Relaxed structures: amorphous SiO2/HfO2 with an oxide layer of 75% Tb and 25% Th

Each slab has the added oxide between SiO2 below and HfO2 above. Learned potentials melted, quenched and relaxed it. DFT then relaxed only its middle, for up to 12 steps.

A slab (Hf24O109Si24Tb6Th2), relaxed in r2SCAN:
165
Lattice="10.5 0 0 0 10.5 0 0 0 29" pbc="T T F"
O 6.88 1.986 5.075
O 9.453 3.037 5.064
O 0.9 5.006 5.168
O 8.8 5.603 5.289
O 7.811 8.13 5.31
O 8.746 0.333 5.448
O 3.539 5.602 5.466
O 6.226 5.941 5.568
O 4.389 0.881 5.727
Si 8.409 1.913 5.651
Si 9.922 4.499 5.684
O 1.839 7.519 5.679
O 4.967 3.49 5.774
Si 2.026 5.938 5.932
Si 7.684 6.596 5.911
Si 5.539 1.998 5.997
O 10.185 8.838 5.997
O 2.057 10.131 5.979
Si 4.941 5.082 6.084
Si 8.664 9.329 6.058
Si 1.22 8.806 6.421
Si 3.386 0.126 6.769
O 8.416 2.32 7.222
O 10.035 4.465 7.313
O 5.978 1.661 7.543
O 1.813 5.718 7.533
O 7.998 6.759 7.526
O 3.985 9.291 7.454
O 8.048 9.364 7.578
O 4.933 5.23 7.688
O 3.024 1.074 8.012
O 1.264 8.725 8.043
O 1.68 3.224 8.11
Si 0.859 4.606 8.227
O 5.887 7.891 8.237
Si 7.259 2.281 8.337
Si 7.469 8.053 8.378
Si 4.512 8.521 8.756
Si 2.807 2.405 8.896
O 4.244 3.083 8.959
O 6.725 3.719 8.973
Si 5.203 4.35 9.01
O 3.517 7.355 9.279
O 7.82 1.343 9.526
Si 0.673 9.126 9.474
O 9.887 10.103 9.511
O 0.442 4.967 9.704
O 7.964 7.796 9.937
O 0.305 7.673 10.039
O 4.865 9.392 10.094
Si 9.168 0.853 10.304
O 10.25 2.064 10.289
O 4.715 5.252 10.292
O 2.325 2.46 10.438
O 1.847 9.749 10.375
Si 3.659 6.447 10.62
Si 0.625 6.242 10.662
O 2.163 6.11 11.173
Si 0.969 2.402 11.317
Si 8.341 7.067 11.366
O 9.748 6.136 11.531
Si 4.69 9.038 11.678
O 8.796 0.529 11.817
O 4.329 7.393 11.788
O 7.326 5.975 11.954
Si 1.928 10.049 11.969
O 1.337 1.078 12.21
O 0.477 3.535 12.348
O 3.516 9.962 12.29
O 8.592 8.223 12.52
O 5.963 9.1 12.62
O 1.034 9.258 12.982
Th 9.054 4.287 13.435
Tb 7.523 10.34 13.416
Tb 5.765 6.318 13.524
O 4.364 4.799 13.62
O 8.754 2.062 14.136
Si 8.86 7.844 14.135
Tb 0.23 0.558 14.162
O 9.77 6.51 14.218
O 7.205 4.766 14.529
O 9.268 9.307 14.714
O 7.391 7.51 14.779
O 1.75 1.901 15.035
O 2.051 6.355 15.13
O 6.846 0.467 15.406
Tb 3.524 4.39 15.408
O 1.586 9.556 15.648
O 4.171 9.613 15.602
O 9.681 4.492 15.745
O 4.604 6.662 15.909
Hf 3.003 7.972 15.98
Hf 2.97 0.772 16.064
Hf 8.061 1.915 16.085
O 4.362 2.29 16.05
Tb 7.846 5.812 16.347
Hf 0.493 5.931 16.26
O 9.644 0.879 16.506
O 9.572 7.272 16.817
Tb 5.797 9.661 17.091
O 1.706 4.564 17.236
O 4.941 4.503 17.326
Th 10.472 9.418 17.256
O 7.356 3.574 17.385
O 1.533 7.524 17.443
O 1.662 0.733 17.617
O 6.723 7.542 17.616
O 6.917 0.998 17.782
Hf 5.222 2.528 17.862
Hf 4.974 6.349 18.01
O 3.899 8.15 17.988
O 4.235 0.566 18.061
O 8.565 5.779 18.858
O 8.832 9.384 18.932
O 3.541 2.807 18.963
Hf 2.084 4.247 19.122
O 3.44 5.85 19.21
Hf 2.551 0.967 19.303
O 8.9 2.283 19.281
Hf 2.309 7.553 19.313
Hf 7.745 7.581 19.336
Hf 7.901 3.925 19.377
Hf 7.839 0.6 19.484
O 1.464 9.457 19.576
O 1.173 2.469 19.697
O 6.285 2.55 19.703
O 0.973 6.007 19.664
O 6.177 6.079 19.668
O 6.391 9.436 19.652
O 4.408 0.709 21.25
O 9.657 0.707 21.246
O 9.656 4.202 21.242
O 4.407 7.707 21.249
O 9.655 7.705 21.242
O 4.407 4.207 21.251
O 1.688 0.706 21.441
O 6.937 0.711 21.445
O 1.687 4.208 21.438
O 6.936 4.209 21.444
O 1.686 7.706 21.442
O 6.936 7.71 21.45
Hf 0.572 2.456 21.723
Hf 5.821 2.46 21.733
Hf 0.574 5.955 21.724
Hf 5.824 5.959 21.734
Hf 0.574 9.456 21.726
Hf 5.825 9.461 21.732
Hf 3.16 0.706 22.833
Hf 8.411 0.709 22.833
Hf 3.158 4.206 22.833
Hf 8.412 4.207 22.831
Hf 3.16 7.706 22.834
Hf 8.414 7.707 22.834
O 2.015 2.459 23.249
O 4.457 2.457 23.21
O 9.71 2.457 23.203
O 4.458 5.958 23.209
O 9.71 5.955 23.199
O 4.458 9.456 23.206
O 9.71 9.452 23.202
O 7.266 2.46 23.258
O 2.015 5.956 23.255
O 7.268 5.958 23.26
O 2.015 9.457 23.256
O 7.268 9.463 23.26

A slab (Hf24O109Si24Tb6Th2), relaxed in r2SCAN:
165
Lattice="10.5 0 0 0 10.5 0 0 0 30" pbc="T T F"
O 8.882 0.385 5.275
O 0.942 1.291 5.369
O 3.593 0.827 5.502
O 0.524 9.231 5.498
O 6.196 0.616 5.588
O 0.556 6.672 5.729
Si 10.387 0.167 5.855
O 2.601 3.229 6.01
Si 7.65 1.052 6.121
Si 2.325 1.642 6.111
O 7.774 2.646 6.068
O 9.667 4.363 6.226
O 2.803 8.039 6.234
O 5.389 7.23 6.417
Si 1.197 8.036 6.35
Si 4.857 0.524 6.486
O 7.023 5.058 6.491
Si 8.195 3.984 6.847
O 4.294 5.002 6.822
Si 0.125 5.529 6.796
Si 5.708 5.776 7.079
Si 4.173 8.086 7.095
Si 2.924 4.26 7.226
O 4.696 9.592 7.187
O 10.269 0.291 7.465
O 1.544 5.079 7.456
O 7.701 0.554 7.673
O 2.305 1.253 7.714
O 4.858 1.587 7.744
O 9.619 6.216 7.89
O 0.794 8.129 7.948
O 8.339 3.732 8.444
O 8.791 8.791 8.37
Si 8.999 10.402 8.375
Si 3.509 1.893 8.621
O 3.242 3.494 8.631
O 3.883 7.493 8.588
Si 9.894 7.629 8.626
O 5.988 5.991 8.666
Si 5.113 7.037 9.56
O 9.226 0.284 9.889
O 6.226 8.173 9.89
O 3.521 1.165 10.045
Si 8.758 3.965 10.06
O 9.954 7.553 10.223
O 10 5.005 10.364
O 9.395 2.628 10.754
O 2.591 9.201 10.785
O 4.405 6.643 10.942
O 1.052 0.919 10.969
Si 9.952 1.149 10.996
O 7.501 4.476 10.967
Si 2.593 0.331 11.063
Si 10.398 6.343 11.182
Si 6.386 8.698 11.401
O 1.502 6.686 11.461
O 7.887 9.244 11.659
O 5.289 9.732 11.801
Si 2.333 8.052 11.892
O 6.231 2.486 12.127
Si 6.552 4.016 12.249
O 5.144 4.858 12.4
O 9.576 0.508 12.486
O 6.315 7.362 12.451
O 3.027 0.611 12.571
Si 4.852 6.472 12.607
O 9.717 6.459 12.657
O 3.485 7.472 12.973
O 1.293 8.71 12.999
Si 8.383 9.967 13.007
Tb 5.217 0.91 13.131
O 1.333 2.523 13.697
O 7.255 4.48 13.691
Tb 1.138 0.416 13.8
O 1.407 5.125 13.794
O 7.28 0.246 13.877
Hf 0.882 6.939 14.054
O 8.835 8.804 14.07
Th 7.903 6.58 14.237
O 5.119 6.407 14.394
Si 1.7 3.764 14.581
O 4.381 9.819 14.743
O 5.208 1.921 15.215
O 3.173 4.064 15.274
O 9.933 0.428 15.362
O 10.009 6.7 15.415
Hf 4.187 8.026 15.412
Tb 5.481 4.2 15.595
O 2.132 7.581 15.563
O 2.129 0.72 15.811
Tb 7.942 9.982 15.921
O 0.894 3.614 16.073
O 6.373 8.217 16.077
Hf 4.09 0.691 16.29
O 7.287 5.682 16.268
Th 0.347 1.286 17.059
O 3.934 9.065 17.224
O 3.59 2.48 17.308
Hf 2.473 4.159 17.269
O 4.335 5.394 17.254
Tb 0.492 7.534 17.259
O 8.756 8.291 17.309
Hf 7.213 7.137 17.57
O 8.611 0.613 17.73
O 6.448 3.561 17.771
O 1.028 9.64 17.885
O 5.379 0.559 17.991
O 1.964 6.009 18.132
O 1.377 2.863 18.592
O 8.769 5.902 18.845
O 5.564 7.553 18.788
Tb 4.874 2.522 18.977
Hf 3.858 6.236 18.977
Hf 4.79 9.444 19.021
Hf 7.699 4.112 19.143
O 9.214 2.706 19.336
Hf 8.339 0.788 19.636
O 3.511 4.333 19.673
O 3.159 0.397 19.782
O 3.11 8.092 19.789
Hf 1.398 9.582 19.785
O 0.287 7.867 19.861
O 6.848 9.803 20.043
O 10.476 0.589 20.069
O 6.885 2.293 20.093
O 6.492 5.308 20.119
Hf 0.509 2.769 20.292
Hf 9.776 6.344 20.508
O 0.262 4.66 20.57
O 4.534 6.14 21.211
O 4.563 2.514 21.295
O 4.64 9.516 21.291
O 8.223 7.455 21.587
O 2.076 2.496 21.738
O 8.162 4.294 21.67
Hf 3.632 0.762 21.81
O 8.086 0.762 21.755
Hf 3.639 4.363 21.769
O 2.137 9.535 21.834
O 2.202 6.074 21.876
Hf 3.599 7.792 21.865
Hf 6.544 2.526 22.078
Hf 6.543 6.029 22.077
Hf 6.544 9.527 22.081
O 5.654 0.777 22.703
O 10.129 2.517 22.734
O 5.655 4.277 22.696
O 10.128 6.022 22.737
O 5.653 7.777 22.704
O 10.128 9.521 22.746
Hf 9.067 4.275 23.438
Hf 9.066 7.775 23.446
Hf 9.066 0.775 23.45
O 2.706 0.773 23.623
O 2.708 4.277 23.622
O 2.71 7.775 23.634
Hf 1.379 2.522 23.671
Hf 1.38 6.024 23.672
Hf 1.381 9.521 23.676
O 7.851 2.525 23.797
O 7.849 6.019 23.793
O 7.849 9.521 23.803
O 0.34 0.775 24.519
O 0.341 4.27 24.51
O 0.339 7.769 24.518

A slab (Hf24O109Si24Tb6Th2), relaxed in r2SCAN:
165
Lattice="10.5 0 0 0 10.5 0 0 0 29" pbc="T T F"
O 8.595 2.858 5.01
O 0.786 3.398 5.186
O 10.207 0.818 5.274
O 5.875 2.416 5.331
O 2.65 5.409 5.348
O 3.262 2.797 5.484
Si 10.053 2.413 5.612
O 3.583 8.041 5.558
O 1.741 9.798 5.55
O 4.184 0.282 5.77
Si 7.246 3.088 5.911
Si 2.167 3.931 5.889
Si 4.482 1.883 6.015
O 9.866 8.601 5.968
O 5.073 6.066 6.122
Si 3.209 9.513 6.146
Si 0.245 10.005 6.084
O 7.181 4.684 6.193
Si 3.532 6.531 6.162
O 7.477 7.368 6.16
Si 6.567 6.095 6.697
Si 8.673 8.107 6.992
O 10.048 2.59 7.222
O 7.49 2.323 7.32
O 2.063 4.099 7.524
O 4.572 2.184 7.604
O 2.935 6.519 7.682
O 3.147 9.309 7.748
O 0.291 10.341 7.674
O 8.343 9.506 7.787
Si 8.811 2.454 8.242
O 6.499 6.269 8.318
O 8.938 7.068 8.261
Si 2.335 5.307 8.594
Si 9.527 10.202 8.684
O 8.56 4.104 8.811
Si 8.06 5.799 8.905
O 9.017 1.193 9.206
Si 4.899 1.911 9.199
Si 3.532 9.849 9.216
O 4.855 0.273 9.268
O 0.833 5.328 9.323
O 2.248 0.224 9.762
O 6.187 2.586 9.827
O 1.066 2.754 9.87
O 3.317 5.208 9.948
O 9.972 9.341 9.947
O 3.616 2.381 10.149
O 3.89 8.539 10.109
Si 2.181 1.7 10.442
Si 0.505 4.172 10.449
O 8.025 5.907 10.479
Tb 7.426 3.636 11.275
O 9.697 3.915 11.335
Si 2.962 5.38 11.538
O 7.835 9.255 11.523
Si 9.42 9.412 11.479
O 1.458 4.747 11.713
Si 3.9 8.286 11.696
O 2.876 6.984 11.918
O 9.892 0.356 12.036
O 1.765 1.556 12.01
Th 7.484 7.184 12.321
O 10.037 8.154 12.321
O 3.193 9.604 12.295
O 6.452 5.188 12.396
O 5.241 8.022 12.492
O 3.738 4.622 12.762
Si 0.535 0.991 12.954
O 7.41 2.728 13.37
Tb 0.066 4.185 13.559
Tb 1.086 7.826 13.837
Si 2.877 10.116 13.802
O 1.223 10.24 13.814
O 0.003 2.123 13.91
O 8.881 5.433 14.14
O 3.569 0.961 14.235
O 1.97 5.803 14.332
Si 3.388 4.983 14.35
O 6.968 7.082 14.443
Tb 6.676 4.764 14.478
O 3.071 8.777 14.698
Hf 7.387 1.489 14.902
O 8.526 10.369 14.856
O 4.573 5.863 15.003
Tb 5.226 8.079 15.131
O 3.113 3.656 15.329
O 10.144 7.779 15.431
O 5.74 2.999 15.631
O 5.721 0.285 15.717
O 0.213 4.574 15.688
Hf 4.22 1.728 15.936
Hf 9.31 5.993 16.121
O 8.135 2.573 16.319
Hf 9.045 9.357 16.428
O 6.958 8.588 16.571
O 7.471 5.358 16.721
O 2.959 0.638 17.138
Th 1.785 4.743 17.166
O 0.208 10.42 17.227
Hf 6.719 3.298 17.561
O 8.961 7.574 17.628
O 4.835 8.057 17.672
O 8.053 0.148 17.832
O 5.335 1.625 17.907
O 10.214 5.193 17.904
Hf 6.174 9.963 17.874
Si 1.682 10.399 17.919
O 5.503 4.903 18.112
Hf 6.601 6.808 18.126
O 2.987 3.342 18.444
O 2.112 8.909 18.375
O 2.797 6.148 18.717
O 8.006 3.16 19.027
O 1.688 0.921 19.206
Tb 9.615 1.263 19.216
O 7.01 8.61 19.197
Hf 3.649 8.074 19.301
Hf 3.711 1.473 19.353
O 4.586 10.052 19.539
Hf 9.249 4.731 19.603
Hf 4.124 4.786 19.551
O 7.747 6.148 19.56
Hf 8.997 8.065 19.629
O 10.438 3.143 20.046
O 5.013 6.606 20.001
O 9.988 9.778 20.002
O 4.887 2.962 20.1
O 10.249 6.546 20.117
O 3.762 1.243 21.678
O 9.012 1.249 21.672
O 3.758 4.747 21.675
O 9.007 4.749 21.673
O 3.761 8.247 21.678
O 9.01 8.24 21.675
O 1.038 1.242 21.874
O 6.29 1.243 21.865
O 1.036 4.743 21.878
O 6.285 4.743 21.866
O 1.038 8.237 21.877
O 6.287 8.244 21.866
Hf 5.172 2.992 22.157
Hf 10.423 2.992 22.16
Hf 5.171 6.493 22.155
Hf 10.421 6.49 22.165
Hf 5.171 9.994 22.16
Hf 10.425 9.99 22.159
Hf 2.509 1.24 23.263
Hf 7.759 1.243 23.255
Hf 2.51 4.741 23.264
Hf 7.756 4.742 23.257
Hf 2.509 8.239 23.265
Hf 7.756 8.242 23.258
O 3.802 2.992 23.629
O 9.05 2.995 23.628
O 3.805 6.493 23.632
O 9.051 6.492 23.637
O 3.803 9.995 23.635
O 9.051 9.996 23.626
O 1.36 2.991 23.69
O 6.609 2.993 23.683
O 1.362 6.49 23.696
O 6.609 6.493 23.681
O 1.36 9.989 23.688
O 6.61 9.993 23.683

A slab (Hf24O109Si24Tb6Th2), relaxed in r2SCAN:
165
Lattice="10.5 0 0 0 10.5 0 0 0 29" pbc="T T F"
O 2.804 2.815 5.283
O 8.186 3.61 5.265
O 5.684 2.677 5.431
O 4.209 0.537 5.494
O 9.304 6.249 5.521
O 7.726 0.898 5.649
O 0.268 4.088 5.604
O 0.856 7.983 5.706
Si 4.201 2.12 5.856
Si 7.235 2.443 5.939
Si 9.264 4.665 5.938
O 8.827 8.846 5.947
O 6.186 9.282 5.927
O 3.549 8.567 6.014
Si 1.425 3.113 6.175
Si 9.853 7.605 6.257
Si 4.667 9.713 6.315
Si 7.643 9.903 6.34
O 0.707 1.694 6.569
Si 2.077 8.446 6.689
O 1.689 9.894 7.294
O 4.124 2.274 7.462
O 8.797 4.752 7.492
O 7.365 2.613 7.561
O 1.978 3.761 7.56
Si 0.971 0.713 7.852
O 2.145 7.383 7.922
O 10.065 7.369 7.884
O 4.688 10.034 7.904
O 7.71 10.076 7.951
Si 2.926 2.761 8.429
Si 7.881 3.848 8.479
O 10.11 0.345 8.614
O 1.993 1.491 8.859
Si 0.854 7.152 8.887
Si 8.678 10.373 9.181
O 6.715 4.65 9.279
Si 4.579 9.733 9.477
O 8.951 3.306 9.575
O 1.009 5.733 9.649
O 3.696 3.332 9.677
O 5.428 8.37 9.81
O 0.777 8.223 10.114
O 8.927 9.076 10.118
O 3.144 9.674 10.137
O 7.93 0.852 10.234
O 5.347 0.454 10.261
Si 6.491 4.987 10.879
O 6.771 6.571 11.144
Si 10.199 8.894 11.1
Si 6.676 0.437 11.19
Si 9.041 3.569 11.161
Si 1.099 5.322 11.232
Si 3.722 3.604 11.26
Si 6.045 8.006 11.254
O 5.028 4.568 11.425
O 2.293 4.29 11.54
O 10.187 4.607 11.553
O 0.418 10.38 11.575
O 7.617 4.133 11.665
O 6.825 9.364 11.785
Tb 2.576 0.204 11.939
O 9.49 2.249 11.951
O 3.688 2.261 12.161
O 1.336 6.494 12.263
O 4.907 7.91 12.397
O 6.515 1.276 12.523
O 9.819 8.274 12.517
Si 10.251 1.026 12.677
O 1.157 1.68 13.248
O 2.562 8.424 13.364
Si 3.95 7.535 13.62
Hf 0.609 7.443 13.825
O 3.733 0.149 13.921
O 9.279 0.759 13.922
O 3.752 5.987 13.912
O 9.827 5.764 14.126
Tb 5.96 10.391 14.093
Tb 3.088 2.34 14.45
Tb 10.121 3.243 14.56
O 8.014 3.435 14.754
O 0.703 9.413 14.762
O 4.516 8.232 15.039
O 7.2 8.813 15.012
O 1.699 3.932 15.125
Hf 2.612 9.446 15.337
Si 8.989 6.101 15.479
O 4.536 3.626 15.555
O 7.369 6.112 15.633
O 1.852 7.293 15.628
Tb 9.112 9.814 15.552
O 9.558 7.572 15.864
O 2.395 0.901 16.041
O 6.351 1.15 15.955
Th 3.107 5.43 15.977
Th 6.654 3.621 16.236
O 9.63 4.965 16.454
Hf 6.366 7.788 16.512
O 10.386 2.16 16.63
O 5.039 6.161 17.194
O 2.222 9.308 17.418
O 4.912 9.318 17.53
O 7.609 9.524 17.534
O 10.198 9.862 17.489
Tb 0.647 7.747 17.635
Hf 1.175 0.822 17.66
Hf 0.044 3.831 17.825
O 1.43 5.526 17.768
Hf 6.128 0.386 17.868
O 1.934 2.794 18.136
O 5.605 2.471 18.237
O 8.509 3.395 18.213
O 7.187 7.034 18.245
Hf 5.758 6.145 19.076
Hf 3.509 9.282 19.097
O 2.5 0.624 19.183
Hf 3.643 2.379 19.161
Hf 8.994 9.771 19.175
O 2.293 7.551 19.31
O 7.468 0.779 19.375
O 3.684 4.465 19.381
O 4.837 0.589 19.642
O 10.01 8.067 19.594
O 10.21 0.772 19.659
Hf 7.444 2.754 19.65
Hf 2.054 5.622 19.689
O 0.299 4.435 19.768
O 6.337 4.397 19.839
O 4.915 7.828 19.766
O 3.566 2.567 21.328
O 8.817 2.575 21.331
O 3.571 6.073 21.327
O 8.819 6.072 21.333
O 3.57 9.579 21.331
O 8.821 9.572 21.332
O 0.845 2.573 21.527
O 6.095 2.571 21.525
O 0.847 6.071 21.521
O 6.097 6.073 21.529
O 0.847 9.572 21.529
O 6.099 9.573 21.522
Hf 4.98 0.821 21.815
Hf 10.233 0.822 21.815
Hf 4.984 4.322 21.811
Hf 10.231 4.322 21.816
Hf 4.985 7.823 21.813
Hf 10.233 7.821 21.816
Hf 2.318 2.571 22.915
Hf 7.566 2.571 22.915
Hf 2.319 6.07 22.91
Hf 7.569 6.071 22.918
Hf 2.319 9.572 22.917
Hf 7.568 9.572 22.915
O 1.17 0.822 23.343
O 3.612 0.823 23.291
O 6.419 0.821 23.341
O 8.86 0.824 23.286
O 1.172 4.324 23.341
O 3.613 4.321 23.281
O 6.421 4.322 23.34
O 8.862 4.324 23.291
O 1.172 7.819 23.341
O 3.613 7.824 23.283
O 6.422 7.825 23.343
O 8.863 7.822 23.289

A slab (Hf24O109Si24Tb6Th2), relaxed in r2SCAN:
165
Lattice="10.5 0 0 0 10.5 0 0 0 29" pbc="T T F"
O 7.322 1.73 5.128
O 6.641 9.567 5.207
O 9.236 10.458 5.236
O 7.77 4.581 5.445
O 7.495 7.1 5.393
O 0.609 8.67 5.352
O 1.306 0.767 5.596
Si 7.697 0.242 5.68
O 10.034 6.24 5.659
O 4.83 7.526 5.795
O 2.22 6.694 5.853
Si 6.352 8.117 5.939
Si 0.179 10.134 5.891
Si 7.357 3.101 6.034
Si 8.454 5.959 6.035
O 3.028 2.708 6.066
O 4.219 4.967 6.155
Si 0.727 7.261 6.153
Si 3.73 6.478 6.42
O 5.844 3.1 6.651
Si 1.938 1.7 6.768
Si 4.263 3.494 6.822
O 8.655 2.882 6.963
O 7.672 0.173 7.314
O 6.643 8.289 7.522
O 0.143 10.117 7.521
O 0.671 2.4 7.569
O 8.443 6.073 7.669
O 0.541 7.594 7.753
O 2.887 0.908 7.854
O 3.634 6.554 8.017
Si 9.725 2.888 8.15
Si 7.491 9.409 8.323
O 3.903 3.24 8.415
Si 0.024 8.908 8.601
O 10.012 4.357 8.785
O 8.905 8.905 8.908
Si 3.54 1.817 9.057
Si 8.968 5.537 9.113
O 9.208 1.908 9.357
O 5.014 1.282 9.486
Si 4.071 6.88 9.547
O 5.636 6.55 9.63
O 6.625 9.708 9.641
O 7.704 5.05 9.962
O 3.779 8.424 10.043
O 9.779 6.556 10.053
O 0.666 8.688 10.069
O 2.517 1.978 10.268
Si 5.949 0.448 10.434
O 3.291 5.866 10.52
Si 6.54 5.846 10.799
Si 8.959 1.613 10.921
O 7.346 1.068 11.091
Si 0.138 7.456 11.054
O 9.96 0.346 11.372
Si 3.708 9.166 11.514
O 1.759 4.093 11.649
O 7.147 7.128 11.627
O 2.309 10.03 11.569
O 5.091 10.192 11.588
O 5.773 4.828 11.719
Si 2.431 2.622 11.779
O 9.107 2.933 11.824
Si 2.465 5.547 11.865
O 1.275 6.674 11.857
Si 0.951 0.165 12.228
Th 7.72 9.079 12.211
O 9.739 8.063 12.265
O 3.837 2.578 12.495
O 1.304 1.714 12.561
O 3.903 8.184 12.718
O 3.234 5.458 13.287
Si 8.822 2.915 13.463
Tb 5.007 4.035 13.505
O 0.654 10.003 13.66
O 8.646 1.313 13.793
O 7.473 3.735 13.823
O 10.131 3.414 14.316
O 7.804 9.128 14.272
Tb 3.81 7.407 14.749
Th 10.204 7.972 14.775
O 1.572 6.885 14.912
Tb 0.255 1.285 15.138
Tb 7.083 0.677 15.4
O 5.226 5.74 15.434
O 5.472 2.593 15.458
O 2.188 2.656 15.533
Tb 1.16 4.719 15.488
O 4.753 9.35 15.456
Tb 7.079 4.428 15.877
O 9.524 6.099 15.879
O 9.91 9.807 15.947
O 8.716 1.94 16.36
Hf 3.786 2.686 16.727
O 2.974 4.664 17.051
O 3.32 7.675 17.192
O 3.448 0.769 17.301
O 6.213 0.355 17.366
Hf 4.599 9.482 17.369
O 0.65 0.973 17.541
O 0.39 4.274 17.592
O 5.646 4.257 17.619
O 8.381 4.344 17.631
O 5.81 7.667 17.589
O 0.583 7.75 17.568
Hf 4.51 6.011 17.707
Hf 9.983 9.586 17.929
Hf 9.642 6.134 17.994
Hf 9.599 2.514 18.089
O 8.607 8.088 18.054
O 8.759 0.419 18.658
O 3.029 2.701 18.774
Hf 2.107 0.854 18.993
Hf 2.032 7.805 19.012
O 3.144 9.514 19.046
Hf 1.87 4.335 19.059
Hf 6.905 0.917 19.195
Hf 6.978 4.261 19.191
O 3.077 6.03 19.226
Hf 6.986 7.688 19.178
O 8.203 6.014 19.405
O 8.208 2.636 19.462
O 5.75 2.526 19.634
O 0.605 2.569 19.613
O 0.525 6.045 19.552
O 5.701 6.025 19.566
O 6.039 9.535 19.603
O 0.678 9.557 19.567
O 1.747 0.797 21.269
O 6.996 0.797 21.258
O 1.746 4.295 21.265
O 6.994 4.3 21.259
O 1.748 7.801 21.264
O 6.995 7.797 21.257
O 4.468 0.801 21.451
O 9.721 0.798 21.459
O 4.465 4.298 21.45
O 9.72 4.299 21.458
O 4.47 7.799 21.458
O 9.718 7.801 21.453
Hf 5.585 2.55 21.738
Hf 5.582 6.048 21.74
Hf 0.333 6.051 21.744
Hf 0.337 9.548 21.749
Hf 5.585 9.55 21.738
Hf 0.337 2.549 21.75
Hf 3.003 0.798 22.85
Hf 8.249 0.797 22.845
Hf 2.999 4.297 22.848
Hf 8.246 4.298 22.845
Hf 2.999 7.798 22.849
Hf 8.246 7.798 22.843
O 1.704 2.55 23.226
O 6.953 2.551 23.212
O 6.949 6.049 23.215
O 1.701 6.052 23.216
O 1.707 9.547 23.224
O 6.953 9.549 23.212
O 4.148 2.548 23.267
O 9.393 2.548 23.271
O 4.143 6.044 23.269
O 9.391 6.051 23.268
O 9.395 9.546 23.271
O 4.149 9.551 23.268
